Relaxed structures from a DFT study of interstitial H near the interface of Si4O5N2 on Si(001)

They can include metastable forms and reference structures, such as a clean host or a free molecule. Learned potentials proposed many of the starting structures, and made any amorphous part.

A periodic cell (H7N22O54Si154, net moment 1 μB), relaxed in HSE06:
237
Lattice="11.5491 0 0 0 11.5491 0 -0.5436 -0.5228 28.8671" pbc="T T T"
O 10.915 7.281 0.163
O 3.299 11.319 0.341
O 0.391 11.352 0.325
Si 10.3 11.415 0.52
Si 9.3 3.829 0.571
O 5.148 6.031 0.611
Si 4.94 11.248 0.63
Si 2.196 3.563 0.662
Si 4.572 7.539 0.676
Si 5.181 3.289 0.83
Si 9.474 7.444 1.001
Si 2.272 7.585 1.039
Si 1.844 11.351 1.135
Si 9.565 1.787 1.827
O 5.551 8.074 1.861
Si 5.466 5.237 2.048
Si 1.798 5.522 2.041
Si 9.556 9.574 1.971
Si 5.48 1.459 2.135
Si 1.843 1.83 2.24
Si 9.381 5.511 2.226
Si 5.532 9.665 2.298
Si 1.816 9.424 2.393
Si 7.581 1.72 3.265
Si 11.358 1.861 3.419
Si 7.392 5.601 3.419
Si 11.403 5.558 3.433
Si 7.618 9.651 3.395
Si 3.65 5.563 3.52
Si 11.337 9.455 3.527
Si 3.7 1.725 3.638
Si 3.688 9.569 3.75
Si 7.496 3.647 4.735
Si 7.499 7.608 4.706
Si 7.583 -0.064 4.821
Si 11.355 7.496 4.818
Si 11.364 11.451 4.789
Si 3.702 3.686 4.922
Si 11.38 3.704 4.864
Si 3.698 7.516 4.882
Si 3.642 11.451 5.06
Si 9.406 7.533 6.138
Si 9.477 -0.101 6.195
Si 1.747 3.685 6.239
Si 5.647 3.673 6.219
Si 9.414 3.702 6.16
Si 1.735 7.535 6.191
Si 5.643 7.557 6.187
Si 5.66 11.429 6.224
Si 1.666 -0.11 6.258
Si 9.419 5.628 7.537
Si 1.708 9.478 7.535
Si 9.444 9.482 7.507
Si 1.724 1.786 7.615
Si 5.628 1.77 7.596
Si 9.455 1.8 7.57
Si 1.745 5.63 7.579
Si 5.65 5.628 7.553
Si 5.62 9.485 7.552
Si 3.68 1.761 8.921
Si 7.539 1.768 8.943
Si 3.699 5.637 8.913
Si 7.537 5.632 8.946
Si 11.353 5.633 8.922
Si 3.649 9.502 8.866
Si 7.541 9.495 8.907
Si 11.356 9.491 8.9
Si 11.364 1.787 8.957
Si 3.661 7.602 10.246
Si -0.175 -0.153 10.306
Si 3.662 -0.161 10.279
Si 7.532 -0.151 10.312
Si -0.175 3.702 10.294
Si 3.685 3.686 10.262
Si 7.521 3.69 10.278
Si -0.177 7.59 10.262
Si 7.539 7.584 10.272
Si 5.574 -0.142 11.647
Si 9.438 3.647 11.616
Si 1.772 3.665 11.637
Si 5.595 3.697 11.633
Si 1.744 7.567 11.638
Si 9.465 7.611 11.625
Si 5.588 7.669 11.591
Si 1.762 -0.159 11.677
Si 9.459 -0.153 11.68
Si 9.482 5.618 12.835
Si 5.532 5.719 12.848
Si 5.564 1.77 13.015
Si 1.746 5.604 12.959
Si 1.75 1.763 13.06
Si 9.443 1.762 13.052
Si 1.799 9.468 13.055
Si 5.64 9.535 13.076
Si 9.456 9.496 13.074
Si 7.516 5.78 14.031
Si -0.22 5.442 14.249
Si 3.679 5.678 14.299
Si -0.184 1.706 14.434
Si 7.482 1.726 14.379
Si 3.678 1.824 14.437
Si -0.144 9.419 14.398
Si 3.731 9.472 14.451
Si 7.561 9.628 14.509
Si 7.325 3.865 15.275
Si -0.132 7.362 15.534
Si 7.533 7.545 15.577
Si 3.603 3.828 15.749
Si -0.182 -0.236 15.806
Si 3.742 -0.112 15.794
Si -0.276 3.609 15.824
Si 7.617 -0.013 16.056
Si 3.732 7.679 16.078
Si 9.057 3.86 16.745
Si 5.622 4.452 16.786
Si 9.477 7.073 16.775
Si 1.655 6.829 16.942
Si 5.798 6.794 16.946
Si 1.757 0.17 17.011
H 1.743 1.671 17.007
Si 1.684 4.349 17.062
H 3.514 8.786 17.106
Si 5.572 -0.046 17.32
N 9.292 5.422 17.419
Si 9.678 -0.045 17.473
O 8.284 2.752 17.758
O 5.384 10.129 18.249
O 6.032 3.949 18.329
O 1.368 7.769 18.268
N 5.629 1.35 18.42
N 9.753 7.631 18.409
O 9.465 10.226 18.448
O 10.232 1.107 18.534
O 1.967 3.693 18.546
O 6.325 6.959 18.496
Si 6.887 2.594 18.593
Si 9.699 6.009 18.954
Si 1.84 -0.065 19.351
Si 9.38 8.936 19.418
O 11.129 5.455 19.472
N 3.553 -0.109 19.615
O 3.415 8.661 19.612
Si 4.425 9.937 19.573
Si 1.81 8.351 19.703
Si 4.529 1.317 19.788
N 1.038 1.474 19.941
Si 7.147 7.061 19.888
Si 10.864 1.306 20.035
Si 1.911 3.027 20.027
N 7.798 8.667 20.022
N 1.183 9.976 20.04
O 7.396 2.304 20.092
N 8.49 5.927 20.136
N 3.47 2.514 20.57
O 1.359 7.094 20.714
O 10.375 9.019 20.749
O 7.55 -0.308 20.826
Si 0.442 5.699 20.829
O 5.408 9.704 20.833
O 10.61 -0.023 20.905
O 10.144 2.475 20.905
H 6.14 6.835 20.928
O 1.314 4.285 20.968
Si 7.011 9.738 21.082
Si 7.038 1.183 21.228
Si -0.097 10.181 21.173
N 5.36 1.162 21.333
Si 9.014 5.643 21.741
N 10.746 5.871 22.04
H 2.901 0.508 22.087
Si 3.873 1.603 22.069
O 8.636 4.149 22.221
Si 9.248 2.661 22.266
O 7.979 1.66 22.45
O 8.085 6.68 22.568
O 7.313 9.257 22.611
O 0.547 10.359 22.662
Si 7.219 7.807 23.325
O 5.632 7.426 23.376
O 3.95 2.036 23.64
O 10.154 2.429 23.573
H 1.255 4.739 23.733
Si 10.951 6.162 23.728
O 10.791 7.743 24.088
Si 1.006 10.882 24.155
N 0.848 5.457 24.316
O 3.227 8.081 24.348
O 2.506 -0.06 24.367
H 7.076 4.372 24.353
O 9.635 5.537 24.46
O 0.042 0.537 24.614
Si 4.707 7.508 24.7
Si 3.581 1.038 24.912
Si 10.483 1.653 24.947
N 7.82 7.746 24.928
N 0.879 9.478 25.123
N 7.109 4.95 25.18
Si 8.378 6.09 25.321
O 4.906 0.26 25.423
O 4.609 6.026 25.385
Si 10.907 8.751 25.358
Si 2.193 8.491 25.549
O 9.785 9.902 25.467
O 9.213 0.908 25.62
N 5.37 8.617 25.836
O 11.011 2.763 25.985
Si 1.341 5.54 25.967
Si 7.05 8.83 26.045
N 7.267 10.551 26.041
O 3.043 1.957 26.129
Si 5.738 5.145 26.179
O 1.805 7.066 26.218
Si 8.896 11.009 26.267
O 2.471 4.464 26.392
Si 5.918 -0.086 26.66
O 10.897 7.906 26.73
O 2.951 9.363 26.665
N 5.096 3.677 26.805
N 8.872 6.164 26.943
Si 3.403 3.289 27.014
N -0.004 5.244 27.007
Si 4.445 9.097 27.186
O 6.464 1.295 27.308
Si -0.404 3.605 27.35
O 6.301 6.028 27.43
Si 10.461 6.505 27.427
O 7.449 8.379 27.559
Si 6.067 2.749 27.938
Si 7.632 6.797 27.949
N 5.086 10.537 27.889
O 9.218 11.01 27.859
O 0.706 2.839 28.225
O 4.37 7.897 28.248
O 9.869 3.579 28.305
O 7.42 3.422 28.506
H 1.213 7.291 28.548
N 3.182 2.993 28.729

A periodic cell (H7N22O54Si154, charge -1), relaxed in HSE06:
237
Lattice="11.5491 0 0 0 11.5491 0 -0.5436 -0.5228 28.8671" pbc="T T T"
O 10.921 7.275 0.152
O 0.398 11.341 0.321
O 3.306 11.308 0.341
Si 10.306 11.408 0.514
Si 9.308 3.822 0.57
O 5.155 6.022 0.61
Si 4.947 11.24 0.631
Si 2.199 3.559 0.659
Si 4.579 7.53 0.674
Si 5.186 3.283 0.83
Si 9.483 7.435 0.994
Si 2.28 7.574 1.038
Si 1.85 11.341 1.135
Si 9.573 1.777 1.825
O 5.561 8.066 1.855
Si 5.473 5.229 2.049
Si 1.804 5.513 2.043
Si 9.564 9.564 1.967
Si 5.486 1.451 2.134
Si 1.848 1.821 2.237
Si 9.389 5.504 2.222
Si 5.54 9.655 2.299
Si 1.823 9.413 2.393
Si 7.589 1.706 3.264
Si 11.364 1.846 3.419
Si 11.408 5.544 3.434
Si 7.402 5.589 3.419
Si 7.627 9.637 3.395
Si 3.657 5.549 3.521
Si 11.344 9.44 3.525
Si 3.705 1.711 3.638
Si 3.696 9.554 3.75
Si 7.507 3.634 4.735
Si 7.508 7.593 4.708
Si 7.592 -0.08 4.821
Si 11.361 7.481 4.819
Si 11.371 11.434 4.789
Si 3.71 3.671 4.924
Si 11.384 3.689 4.865
Si 3.706 7.5 4.885
Si 3.649 11.436 5.06
Si 9.414 7.514 6.143
Si 1.752 3.667 6.239
Si 5.658 3.657 6.218
Si 9.421 3.683 6.167
Si 1.741 7.515 6.192
Si 5.652 7.538 6.189
Si 5.668 11.411 6.226
Si 9.485 11.429 6.197
Si 1.674 11.419 6.259
Si 9.427 5.611 7.545
Si 1.715 9.456 7.537
Si 9.453 9.462 7.512
Si 1.73 1.766 7.614
Si 5.641 1.754 7.595
Si 9.464 1.778 7.575
Si 1.751 5.609 7.583
Si 5.662 5.608 7.557
Si 5.629 9.464 7.554
Si 3.69 1.746 8.912
Si 7.549 1.742 8.949
Si 3.708 5.611 8.914
Si 11.361 5.612 8.932
Si 3.657 9.474 8.867
Si 7.549 9.472 8.914
Si 11.365 9.467 8.906
Si 11.373 1.761 8.963
Si 7.545 5.612 8.957
Si 3.669 7.571 10.248
Si -0.167 -0.18 10.315
Si 3.673 -0.177 10.259
Si 7.54 -0.178 10.324
Si -0.166 3.675 10.301
Si 3.694 3.661 10.267
Si 7.535 3.662 10.282
Si -0.168 7.569 10.276
Si 7.546 7.566 10.286
Si 5.568 -0.179 11.644
Si 1.779 3.648 11.644
Si 9.449 3.617 11.627
Si 5.61 3.663 11.633
Si 1.759 7.54 11.649
Si 5.589 7.635 11.602
Si 9.474 7.592 11.641
Si 1.788 -0.173 11.664
Si 9.468 -0.182 11.695
Si 9.494 5.591 12.842
Si 5.558 5.674 12.848
Si 5.575 1.727 13.011
Si 1.748 5.577 12.976
Si 1.834 9.462 13.042
Si 1.754 1.737 13.059
Si 9.455 1.732 13.069
Si 5.623 9.505 13.085
Si 9.459 9.473 13.1
Si 7.535 5.717 14.047
Si -0.223 5.412 14.272
Si 3.706 5.655 14.296
Si 7.481 1.665 14.384
Si 3.686 1.798 14.43
Si -0.093 9.414 14.371
Si -0.168 1.697 14.455
Si 3.728 9.437 14.508
Si 7.528 9.563 14.51
Si 7.345 3.797 15.277
Si -0.071 7.356 15.497
Si 7.575 7.474 15.581
Si 3.622 3.798 15.737
Si -0.179 -0.26 15.814
Si 3.739 -0.122 15.803
Si -0.292 3.599 15.852
Si 3.777 7.447 15.858
Si 7.62 -0.081 16.062
H 9.581 9.315 16.451
Si 9.578 7.819 16.712
Si 9.036 3.813 16.799
Si 5.646 4.421 16.779
Si 5.823 6.772 16.944
Si 1.723 6.87 16.908
Si 1.754 0.186 17.01
H 1.754 1.686 17.002
Si 1.7 4.362 17.038
Si 5.566 -0.068 17.317
N 9.195 5.31 17.448
Si 9.681 -0.072 17.511
O 8.228 2.582 17.689
O 1.414 7.843 18.206
O 5.328 10.102 18.231
O 6.037 3.907 18.321
N 5.611 1.312 18.436
N 9.756 7.714 18.43
O 10.27 1.124 18.525
O 1.992 3.708 18.527
O 6.268 7.003 18.509
Si 6.876 2.542 18.579
O 9.451 10.328 18.64
Si 9.662 6.036 18.823
Si 1.828 -0.041 19.348
O 11.113 5.537 19.417
Si 9.368 8.967 19.502
N 3.534 -0.1 19.64
O 3.403 8.677 19.6
Si 4.405 9.949 19.578
Si 1.797 8.382 19.672
Si 4.515 1.321 19.799
N 1.042 1.502 19.94
Si 7.135 7.079 19.881
Si 10.868 1.327 20.032
Si 1.909 3.056 20.008
N 1.159 9.997 20.028
O 7.383 2.301 20.091
N 8.503 6 20.103
N 7.771 8.689 20.057
N 3.465 2.539 20.573
O 1.347 7.127 20.671
Si 0.416 5.736 20.768
O 10.358 9.043 20.839
O 5.383 9.731 20.845
O 7.535 -0.292 20.886
O 10.633 0.018 20.944
O 10.137 2.495 20.897
O 1.297 4.322 20.927
H 6.138 6.831 20.929
Si 6.983 9.756 21.109
Si 7.023 1.206 21.246
Si -0.095 10.205 21.189
N 5.343 1.179 21.351
Si 9.021 5.682 21.686
N 10.75 5.895 22.015
H 2.869 0.552 22.103
Si 3.857 1.633 22.073
O 8.648 4.188 22.193
Si 9.242 2.696 22.252
O 7.961 1.711 22.461
O 8.098 6.692 22.571
O 7.276 9.269 22.642
O 0.578 10.369 22.67
Si 7.217 7.803 23.32
O 5.633 7.403 23.381
O 10.146 2.445 23.566
O 3.946 2.055 23.652
H 1.338 4.838 23.678
Si 10.954 6.167 23.701
O 10.794 7.749 24.075
Si 1.015 10.889 24.16
H 7.074 4.384 24.337
N 0.849 5.46 24.305
O 2.514 -0.056 24.384
O 3.229 8.074 24.352
O 9.654 5.541 24.462
O 0.044 0.545 24.611
Si 4.709 7.5 24.701
Si 3.588 1.047 24.915
Si 10.479 1.66 24.93
N 7.821 7.743 24.927
N 0.884 9.481 25.129
N 7.117 4.947 25.173
Si 8.387 6.089 25.309
Si 10.911 8.749 25.346
O 4.914 0.267 25.425
O 4.611 6.02 25.392
O 9.788 9.901 25.461
O 9.212 0.907 25.607
Si 2.194 8.488 25.551
N 5.373 8.613 25.834
O 11.005 2.758 25.983
Si 1.343 5.538 25.953
Si 7.055 8.825 26.041
N 7.271 10.547 26.042
O 3.049 1.954 26.14
Si 5.747 5.14 26.175
O 1.811 7.062 26.222
Si 8.901 11.009 26.258
O 2.476 4.465 26.388
Si 5.923 -0.089 26.659
O 10.898 7.903 26.719
O 2.955 9.358 26.667
N 5.104 3.673 26.805
N 8.875 6.159 26.935
Si 3.407 3.292 27.015
N -0.001 5.24 26.994
Si 4.45 9.091 27.185
O 6.47 1.29 27.313
Si -0.4 3.602 27.342
O 6.308 6.02 27.43
Si 10.464 6.501 27.415
O 7.451 8.374 27.556
Si 6.072 2.744 27.938
Si 7.638 6.792 27.943
N 5.092 10.531 27.887
O 9.228 11.011 27.851
O 0.713 2.84 28.218
O 4.375 7.89 28.246
O 9.877 3.577 28.305
O 7.426 3.414 28.505
H 1.22 7.278 28.546
N 3.187 2.994 28.73

A periodic cell (H7N22O54Si154, charge -1), relaxed in HSE06:
237
Lattice="11.5491 0 0 0 11.5491 0 -0.5436 -0.5228 28.8671" pbc="T T T"
O 10.9 7.282 0.146
O 0.378 11.347 0.315
O 3.287 11.314 0.334
Si 10.286 11.414 0.51
Si 2.185 3.562 0.647
Si 9.287 3.83 0.568
O 5.139 6.028 0.604
Si 4.929 11.246 0.623
Si 4.561 7.536 0.666
Si 5.171 3.29 0.819
Si 9.461 7.441 0.987
Si 2.263 7.578 1.033
Si 1.831 11.346 1.127
Si 9.554 1.783 1.821
O 5.545 8.073 1.846
Si 5.454 5.234 2.043
Si 1.786 5.515 2.034
Si 9.544 9.569 1.963
Si 5.469 1.459 2.125
Si 1.831 1.827 2.228
Si 9.366 5.511 2.221
Si 5.521 9.662 2.292
Si 1.805 9.418 2.386
Si 7.57 1.713 3.261
Si 11.348 1.853 3.414
Si 11.389 5.548 3.428
Si 7.38 5.594 3.419
Si 7.607 9.643 3.391
Si 3.637 5.553 3.514
Si 11.326 9.445 3.519
Si 3.688 1.718 3.63
Si 3.678 9.561 3.743
Si 7.486 3.639 4.736
Si 7.488 7.6 4.705
Si 7.573 -0.073 4.817
Si 11.345 7.486 4.813
Si 11.355 11.44 4.782
Si 3.691 3.677 4.919
Si 11.368 3.695 4.862
Si 3.688 7.506 4.877
Si 3.633 11.443 5.053
Si 9.397 7.52 6.136
Si 1.737 3.674 6.238
Si 5.636 3.661 6.22
Si 9.404 3.689 6.165
Si 1.724 7.523 6.187
Si 5.631 7.545 6.186
Si 5.65 11.418 6.223
Si 9.469 11.434 6.19
Si 1.657 11.426 6.253
Si 9.411 5.618 7.541
Si 1.7 9.465 7.533
Si 9.438 9.467 7.505
Si 1.715 1.77 7.613
Si 5.62 1.756 7.599
Si 9.448 1.78 7.57
Si 1.736 5.618 7.58
Si 5.64 5.616 7.555
Si 5.609 9.471 7.55
Si 3.67 1.74 8.923
Si 7.534 1.746 8.945
Si 3.689 5.623 8.918
Si 11.346 5.622 8.927
Si 3.64 9.484 8.868
Si 7.533 9.475 8.903
Si 11.35 9.474 8.902
Si 11.357 1.768 8.959
Si 7.527 5.619 8.951
Si -0.181 -0.174 10.31
Si 3.648 -0.183 10.285
Si 7.52 -0.179 10.315
Si -0.178 3.685 10.293
Si 3.677 3.666 10.26
Si 7.527 3.67 10.276
Si -0.179 7.578 10.274
Si 3.65 7.588 10.254
Si 7.53 7.573 10.28
Si 9.441 3.644 11.624
Si 1.764 3.652 11.638
Si 5.598 3.667 11.617
Si 5.577 7.649 11.602
Si 9.459 7.599 11.632
Si 1.752 -0.19 11.691
Si 5.561 -0.182 11.655
Si 9.45 -0.178 11.679
Si 1.741 7.55 11.66
Si 5.535 5.677 12.827
Si 9.506 5.614 12.856
Si 5.558 1.738 13.001
Si 9.437 1.743 13.039
Si 1.748 5.579 12.97
Si 1.738 1.742 13.053
Si 1.779 9.447 13.095
Si 5.603 9.507 13.112
Si 9.458 9.481 13.086
Si 7.517 5.769 14.013
Si -0.2 5.475 14.29
Si 3.701 5.657 14.291
Si -0.2 1.684 14.425
Si 7.475 1.718 14.365
Si 3.674 1.794 14.422
Si -0.162 9.347 14.442
Si 3.699 9.426 14.529
Si 7.551 9.61 14.506
Si 7.322 3.857 15.262
Si 7.559 7.527 15.569
Si 3.601 3.79 15.721
Si 0.018 7.336 15.665
Si -0.193 -0.262 15.792
Si 3.714 -0.119 15.803
Si -0.273 3.589 15.802
Si 3.736 7.432 15.86
Si 7.607 -0.017 16.043
Si 9.066 3.861 16.719
Si 9.531 7.082 16.735
Si 5.613 4.448 16.766
Si 5.794 6.8 16.905
Si 1.728 0.179 17.014
H 1.712 1.676 16.979
Si 1.674 4.354 17.011
Si 1.893 6.808 17.235
Si 5.556 -0.029 17.299
N 9.28 5.426 17.389
Si 9.673 -0.034 17.46
O 8.29 2.756 17.744
O 1.241 8.097 18.15
O 5.338 10.14 18.215
O 6.035 3.958 18.315
N 5.63 1.363 18.408
H 2.781 6.365 18.417
N 9.705 7.64 18.395
O 9.438 10.246 18.442
O 10.23 1.115 18.529
O 1.951 3.649 18.491
O 6.284 6.986 18.471
Si 6.891 2.606 18.573
Si 9.657 6.018 18.921
Si 1.818 -0.01 19.358
O 11.088 5.466 19.442
Si 9.357 8.949 19.399
Si 4.392 9.978 19.548
N 3.538 -0.059 19.602
Si 1.75 8.448 19.637
O 3.365 8.729 19.568
Si 4.519 1.357 19.768
Si 7.115 7.079 19.855
Si 10.847 1.34 20.03
N 1.019 1.515 19.956
Si 1.9 3.068 19.992
N 7.773 8.681 20.011
O 7.396 2.317 20.076
N 8.454 5.935 20.114
N 1.164 10.063 20.078
N 3.458 2.553 20.557
O 1.292 7.165 20.625
O 10.348 9.063 20.735
O 7.53 -0.292 20.826
Si 0.424 5.748 20.771
O 5.38 9.733 20.807
O 10.57 0.032 20.93
O 10.125 2.519 20.889
O 1.315 4.347 20.921
H 6.117 6.854 20.905
Si 6.981 9.754 21.061
Si 7.025 1.204 21.212
Si -0.136 10.231 21.174
N 5.347 1.197 21.32
Si 8.999 5.663 21.71
Si 3.857 1.635 22.046
N 10.734 5.899 22.009
H 2.881 0.542 22.073
O 8.627 4.175 22.223
Si 9.232 2.684 22.251
O 7.962 1.685 22.438
O 8.075 6.696 22.556
O 7.274 9.271 22.597
O 0.483 10.383 22.683
Si 7.2 7.818 23.302
O 5.615 7.425 23.366
O 3.938 2.05 23.629
O 10.139 2.431 23.559
H 1.303 4.824 23.679
Si 10.94 6.179 23.696
O 10.778 7.759 24.07
Si 0.982 10.898 24.156
H 7.059 4.395 24.324
N 0.833 5.469 24.298
O 3.211 8.084 24.341
O 2.487 -0.05 24.354
O 9.633 5.553 24.447
O 0.033 0.556 24.646
Si 4.692 7.511 24.688
Si 3.567 1.047 24.892
Si 10.458 1.666 24.938
N 7.804 7.756 24.909
N 0.867 9.489 25.123
N 7.1 4.958 25.161
Si 8.368 6.101 25.298
Si 10.894 8.759 25.342
O 4.886 0.262 25.412
O 4.595 6.029 25.374
Si 2.178 8.497 25.542
O 9.77 9.91 25.457
O 9.186 0.915 25.607
N 5.355 8.619 25.825
Si 1.327 5.547 25.948
O 10.965 2.78 25.982
Si 7.036 8.833 26.029
N 7.25 10.554 26.031
O 3.031 1.963 26.115
Si 5.729 5.148 26.162
O 1.794 7.071 26.212
Si 8.879 11.015 26.255
O 2.459 4.472 26.377
Si 5.899 -0.085 26.647
O 10.881 7.913 26.715
O 2.938 9.365 26.659
N 5.087 3.681 26.791
N 8.858 6.17 26.923
Si 3.391 3.295 26.999
N -0.016 5.252 26.99
Si 4.432 9.096 27.178
O 6.444 1.296 27.296
Si -0.419 3.616 27.343
O 6.29 6.027 27.417
Si 10.446 6.511 27.409
O 7.435 8.38 27.543
O 9.204 11.015 27.848
Si 6.056 2.751 27.925
Si 7.62 6.798 27.932
N 5.073 10.536 27.88
O 0.7 2.844 28.203
O 4.356 7.894 28.237
O 9.87 3.601 28.321
O 7.417 3.414 28.485
H 1.203 7.283 28.541
N 3.173 2.996 28.715

A periodic cell (H7N22O54Si154, charge -1), relaxed in HSE06:
237
Lattice="11.5491 0 0 0 11.5491 0 -0.5436 -0.5228 28.8671" pbc="T T T"
O 10.915 7.277 0.16
O 0.392 11.345 0.32
O 3.3 11.311 0.337
Si 10.3 11.41 0.519
Si 9.303 3.824 0.571
O 5.147 6.024 0.607
Si 4.941 11.242 0.63
Si 2.198 3.557 0.657
Si 4.572 7.533 0.672
Si 5.184 3.284 0.828
Si 9.475 7.439 1.001
Si 2.274 7.577 1.038
Si 1.845 11.344 1.133
Si 9.567 1.78 1.827
O 5.558 8.07 1.849
Si 5.466 5.232 2.047
Si 1.799 5.514 2.039
Si 9.557 9.568 1.972
Si 5.481 1.453 2.133
Si 1.844 1.823 2.236
Si 9.381 5.506 2.226
Si 5.534 9.659 2.296
Si 1.818 9.416 2.391
Si 7.582 1.712 3.266
Si 11.36 1.852 3.419
Si 11.404 5.549 3.433
Si 7.392 5.593 3.42
Si 7.619 9.643 3.396
Si 3.65 5.554 3.52
Si 11.34 9.445 3.525
Si 3.7 1.717 3.636
Si 3.69 9.56 3.748
Si 7.496 3.639 4.737
Si 7.5 7.599 4.709
Si 7.585 -0.074 4.822
Si 11.357 7.487 4.819
Si 11.367 11.44 4.787
Si 3.703 3.677 4.923
Si 11.381 3.695 4.865
Si 3.699 7.507 4.884
Si 3.644 11.442 5.059
Si 9.408 7.522 6.141
Si 1.748 3.676 6.241
Si 5.647 3.664 6.222
Si 9.415 3.691 6.161
Si 1.736 7.526 6.194
Si 5.644 7.547 6.191
Si 5.661 11.42 6.226
Si 9.482 11.435 6.192
Si 1.669 11.429 6.258
Si 9.421 5.617 7.54
Si 1.71 9.469 7.539
Si 9.447 9.471 7.511
Si 1.725 1.774 7.616
Si 5.629 1.76 7.599
Si 9.459 1.786 7.564
Si 1.748 5.62 7.584
Si 5.651 5.618 7.557
Si 5.621 9.475 7.556
Si 3.68 1.75 8.925
Si 7.548 1.753 8.937
Si 3.7 5.627 8.921
Si 7.54 5.619 8.949
Si 11.354 5.622 8.927
Si 3.651 9.49 8.873
Si 7.543 9.482 8.912
Si 11.358 9.48 8.907
Si 11.363 1.778 8.957
Si -0.178 -0.16 10.309
Si 3.66 -0.171 10.284
Si 7.529 -0.161 10.315
Si -0.165 3.689 10.299
Si 3.687 3.672 10.268
Si 7.529 3.67 10.272
Si -0.169 7.578 10.271
Si 3.662 7.592 10.256
Si 7.536 7.571 10.278
Si 9.443 3.643 11.614
Si 1.775 3.67 11.649
Si 5.609 3.684 11.623
Si 5.589 7.639 11.604
Si 9.467 7.601 11.626
Si 1.758 -0.168 11.681
Si 5.573 -0.158 11.654
Si 9.456 -0.158 11.686
Si 1.748 7.542 11.655
Si 9.492 5.611 12.842
Si 5.505 5.678 12.849
Si 5.558 1.762 13.013
Si 1.814 5.588 12.993
Si 1.757 1.756 13.061
Si 9.441 1.762 13.055
Si 1.803 9.459 13.055
Si 5.623 9.517 13.079
Si 9.451 9.488 13.077
Si 7.506 5.779 14.006
Si -0.191 5.445 14.239
Si -0.182 1.71 14.433
Si 7.474 1.739 14.38
Si 3.722 5.804 14.374
Si -0.144 9.407 14.397
Si 3.679 1.829 14.453
Si 3.72 9.471 14.469
Si 7.549 9.614 14.507
Si 7.304 3.884 15.277
Si -0.133 7.355 15.544
Si 7.491 7.528 15.573
Si 3.593 3.856 15.695
Si -0.181 -0.239 15.799
Si 3.743 -0.108 15.794
Si -0.272 3.619 15.819
Si 7.611 -0.012 16.046
Si 3.691 7.804 16.175
Si 9.051 3.865 16.732
Si 5.582 4.478 16.78
Si 9.455 7.075 16.758
Si 1.757 0.182 17.001
H 1.705 1.682 17.005
Si 1.694 4.375 17.044
Si 5.732 6.825 16.956
Si 1.669 6.86 16.958
H 3.499 8.966 17.169
Si 5.572 -0.043 17.321
N 9.29 5.423 17.416
Si 9.674 -0.039 17.461
O 8.279 2.76 17.755
O 6.022 3.964 18.32
O 1.332 7.773 18.303
O 5.424 10.15 18.284
N 5.628 1.361 18.416
N 9.736 7.638 18.398
O 9.461 10.237 18.448
O 10.228 1.112 18.53
O 1.967 3.706 18.535
O 6.345 6.96 18.49
Si 6.877 2.613 18.582
Si 9.699 6.018 18.942
Si 1.84 -0.059 19.338
Si 9.376 8.943 19.408
O 11.129 5.471 19.473
N 3.552 -0.107 19.612
Si 4.426 9.938 19.574
Si 1.811 8.359 19.716
O 3.418 8.66 19.659
Si 4.527 1.321 19.776
N 1.037 1.484 19.936
Si 7.152 7.067 19.879
Si 10.864 1.314 20.024
Si 1.91 3.038 20.009
N 7.8 8.674 20.028
N 1.186 9.989 20.046
O 7.387 2.321 20.086
N 8.497 5.934 20.135
N 3.467 2.52 20.562
O 1.361 7.104 20.741
O 10.373 9.028 20.742
O 7.55 -0.299 20.829
Si 0.446 5.709 20.824
O 5.405 9.711 20.847
O 10.609 -0.009 20.908
O 10.141 2.482 20.898
H 6.153 6.838 20.927
O 1.316 4.293 20.963
Si 7.008 9.746 21.079
Si 7.033 1.194 21.215
Si -0.1 10.191 21.164
N 5.355 1.166 21.328
Si 9.019 5.647 21.732
N 10.75 5.87 22.041
H 2.892 0.514 22.082
Si 3.867 1.607 22.055
O 8.64 4.155 22.225
Si 9.245 2.664 22.256
O 7.972 1.67 22.442
O 8.095 6.678 22.577
O 7.315 9.262 22.613
O 0.532 10.362 22.665
Si 7.224 7.81 23.317
O 5.637 7.423 23.375
O 3.947 2.035 23.632
O 10.151 2.421 23.567
H 1.303 4.789 23.707
Si 10.953 6.16 23.724
O 10.789 7.741 24.087
Si 1.002 10.881 24.15
H 7.074 4.381 24.343
N 0.85 5.455 24.317
O 3.228 8.075 24.346
O 2.503 -0.062 24.365
O 9.645 5.534 24.469
O 0.043 0.536 24.625
Si 4.71 7.505 24.695
Si 3.581 1.037 24.901
Si 10.479 1.652 24.941
N 7.822 7.746 24.926
N 0.88 9.475 25.121
N 7.114 4.947 25.177
Si 8.381 6.09 25.317
O 4.904 0.257 25.419
O 4.612 6.022 25.382
Si 10.908 8.748 25.355
Si 2.194 8.488 25.545
O 9.786 9.9 25.467
O 9.209 0.906 25.617
N 5.371 8.614 25.833
O 11 2.764 25.982
Si 1.344 5.539 25.965
Si 7.051 8.826 26.042
N 7.266 10.548 26.039
O 3.046 1.956 26.122
Si 5.742 5.142 26.175
O 1.809 7.064 26.22
Si 8.896 11.006 26.265
O 2.475 4.464 26.393
Si 5.916 -0.09 26.655
O 10.898 7.904 26.728
O 2.952 9.362 26.66
N 5.1 3.674 26.802
N 8.872 6.164 26.94
Si 3.406 3.286 27.011
N -0.002 5.242 27.003
Si 4.445 9.092 27.183
O 6.462 1.291 27.302
Si -0.403 3.603 27.346
O 6.304 6.024 27.428
Si 10.461 6.503 27.424
O 7.447 8.376 27.556
Si 6.069 2.744 27.935
Si 7.633 6.794 27.948
N 5.087 10.532 27.885
O 9.217 11.007 27.857
O 0.713 2.836 28.213
O 4.366 7.89 28.24
O 9.877 3.58 28.311
O 7.427 3.413 28.496
H 1.215 7.284 28.546
N 3.186 2.987 28.724
